Relaxed crystal structures

HgCd4TeSe4 (I-4), relaxed in r2SCAN+rVV10:
{"group": "I-4", "cell": {"a": 9.786, "c": 6.195}, "sites": [["Te", "2a", 0, 0, 0], ["Hg", "2c", 0, 0.5, 0.25], ["Cd", "8g", 0.2071, 0.1053, 0.2646], ["Se", "8g", 0.4001, 0.1975, 0.0027]]}

Hg5Cd5Te2S8 (C2), relaxed in r2SCAN+rVV10:
{"group": "C2", "cell": {"a": 13.401, "b": 6.01, "c": 13.354, "beta": 90.23}, "sites": [["Hg", "2a", 0, 0.04, 0], ["Hg", "4c", 0.3104, -0.0151, 0.1203], ["Hg", "4c", 0.6072, 0.9617, 0.2157], ["Cd", "4c", 0.9064, -0.0324, 0.3078], ["Cd", "4c", 0.2021, -0.0378, 0.4084], ["Cd", "2b", 0, 0.4666, 0.5], ["Te", "4c", 0.1493, 0.7313, 0.0526], ["S", "4c", 0.455, 0.7257, 0.1649], ["S", "4c", 0.7563, 0.7238, 0.2684], ["S", "4c", 0.0532, 0.7241, 0.3589], ["S", "4c", 0.3525, 0.7216, 0.451]]}

Hg4Cd5ZnTe2S8 (C2), relaxed in r2SCAN+rVV10:
{"group": "C2", "cell": {"a": 13.336, "b": 5.978, "c": 13.158, "beta": 90.05}, "sites": [["Zn", "2a", 0, 1.0405, 0], ["Hg", "4c", 0.3131, 0.9852, 0.1162], ["Hg", "4c", 0.6078, 0.963, 0.2081], ["Cd", "4c", 0.9074, 0.9699, 0.3013], ["Cd", "4c", 0.2006, 0.9628, 0.4085], ["Cd", "2b", 0, 0.4673, 0.5], ["Te", "4c", 0.1428, 0.7576, 0.0496], ["S", "4c", 0.4576, 0.7171, 0.1512], ["S", "4c", 0.7554, 0.7256, 0.2662], ["S", "4c", 0.0526, 0.7225, 0.3557], ["S", "4c", 0.3529, 0.7219, 0.4477]]}

Hg5Cd5Te2S8 (P-4), relaxed in r2SCAN+rVV10:
{"group": "P-4", "cell": {"a": 9.482, "c": 11.969}, "sites": [["Hg", "2e", 0, 0, 0.2677], ["Hg", "4h", 0.3211, 0.8849, 0.001], ["Hg", "4h", 0.422, 0.2136, 0.2714], ["Cd", "4h", 0.3973, 0.1947, 0.7467], ["Cd", "1c", 0.5, 0.5, 0], ["Cd", "4h", 0.2994, 0.8991, 0.5045], ["Cd", "1d", 0.5, 0.5, 0.5], ["Te", "4h", 0.215, 0.1027, 0.1325], ["S", "4h", 0.6021, 0.3143, 0.1314], ["S", "2g", 0, 0.5, 0.1326], ["S", "4h", 0.1047, 0.7965, 0.383], ["S", "2g", 0, 0.5, 0.6125], ["S", "4h", 0.2977, 0.4108, 0.3805]]}

Hg5Cd5Te2Se2S6 (I-4), relaxed in r2SCAN+rVV10:
{"group": "I-4", "cell": {"a": 13.493, "c": 12.086}, "sites": [["Hg", "4e", 0, 0, 0.2698], ["Hg", "8g", 0.2076, 0.8977, 0.9871], ["Hg", "8g", 0.3208, 0.1224, 0.2639], ["Cd", "8g", 0.2941, 0.0954, 0.7517], ["Cd", "8g", 0.6019, 0.6965, -0.0059], ["Cd", "4f", 0, 0.5, 0.0194], ["Te", "8g", 0.1616, 0.0473, 0.1374], ["Se", "8g", 0.459, 0.1498, 0.114], ["S", "8g", 0.7599, 0.2526, 0.1201], ["S", "8g", 0.0544, 0.3535, 0.1368], ["S", "8g", 0.3463, 0.4475, 0.1174]]}

Hg5Cd5Te2S8 (Pmc21), relaxed in r2SCAN+rVV10:
{"group": "Pmc2_1", "cell": {"a": 21.299, "b": 7.289, "c": 6.931}, "sites": [["Hg", "2a", 0, 0.3341, 0.005], ["Hg", "4c", 0.1024, 0.8197, 0.9673], ["Hg", "4c", 0.2213, 0.351, 0.024], ["Cd", "4c", 0.3087, 0.8391, 0.0159], ["Cd", "4c", 0.4062, 0.3375, 0.0176], ["Cd", "2b", 0.5, 0.8348, 0.0155], ["S", "2a", 0, 0.334, 0.3732], ["Te", "4c", 0.1113, 0.8118, 0.3716], ["S", "4c", 0.2124, 0.3258, 0.3874], ["S", "4c", 0.3122, 0.8358, 0.3837], ["S", "4c", 0.4042, 0.3358, 0.3866], ["S", "2b", 0.5, 0.8377, 0.3851]]}

Hg5Cd5Te2S8 (P21), relaxed in r2SCAN+rVV10:
{"group": "P2_1", "cell": {"a": 14.68, "b": 6.927, "c": 11.185, "beta": 109.01}, "sites": [["Hg", "2a", 0.8295, 0.972, 0.014], ["Hg", "2a", 0.1258, 0.972, 0.2193], ["Hg", "2a", 0.0393, -0.0001, 0.7855], ["Hg", "2a", 0.7141, 0.0178, 0.5755], ["Hg", "2a", 0.3556, 0.0171, 0.0055], ["Cd", "2a", 0.4298, 0.0167, 0.3974], ["Cd", "2a", 0.6327, 0.018, 0.1985], ["Cd", "2a", 0.9294, 0.0186, 0.4091], ["Cd", "2a", 0.2392, 0.018, 0.6072], ["Cd", "2a", 0.5335, 0.0165, 0.7949], ["Te", "2a", 0.8235, 0.376, -0.0056], ["Te", "2a", 0.1397, 0.3758, 0.2124], ["S", "2a", 0.0404, 0.3733, 0.7837], ["S", "2a", 0.7269, 0.3858, 0.5864], ["S", "2a", 0.3459, 0.3862, 0.0024], ["S", "2a", 0.442, 0.384, 0.4047], ["S", "2a", 0.6286, 0.3858, 0.2013], ["S", "2a", 0.9275, 0.3846, 0.4139], ["S", "2a", 0.2363, 0.3859, 0.6094], ["S", "2a", 0.5257, 0.3845, 0.7888]]}

Hg5Cd5Te2S8 (P21), relaxed in r2SCAN:
{"group": "P2_1", "cell": {"a": 14.77, "b": 6.959, "c": 11.261, "beta": 109.04}, "sites": [["Hg", "2a", 0.8165, 0.972, 0.9743], ["Hg", "2a", 0.0217, 0.9727, 0.7891], ["Hg", "2a", 0.1487, 0.0002, 0.2246], ["Hg", "2a", 0.9269, 0.0146, 0.4116], ["Hg", "2a", 0.355, 0.0121, 1.0034], ["Cd", "2a", 0.2348, 0.013, 0.607], ["Cd", "2a", 0.4368, 0.0126, 0.4021], ["Cd", "2a", 0.5294, 0.0127, 0.7922], ["Cd", "2a", 0.6346, 0.0119, 0.1985], ["Cd", "2a", 0.7227, 0.0122, 0.5864], ["Te", "2a", 0.8238, 0.3747, -0.0037], ["Te", "2a", 0.0363, 0.3752, 0.8012], ["S", "2a", 0.1475, 0.373, 0.2239], ["S", "2a", 0.9303, 0.383, 0.406], ["S", "2a", 0.3483, 0.3827, 0.0062], ["S", "2a", 0.2394, 0.3812, 0.6036], ["S", "2a", 0.4353, 0.3819, 0.4005], ["S", "2a", 0.5254, 0.382, 0.7899], ["S", "2a", 0.6309, 0.3806, 0.2034], ["S", "2a", 0.7202, 0.3799, 0.5799]]}
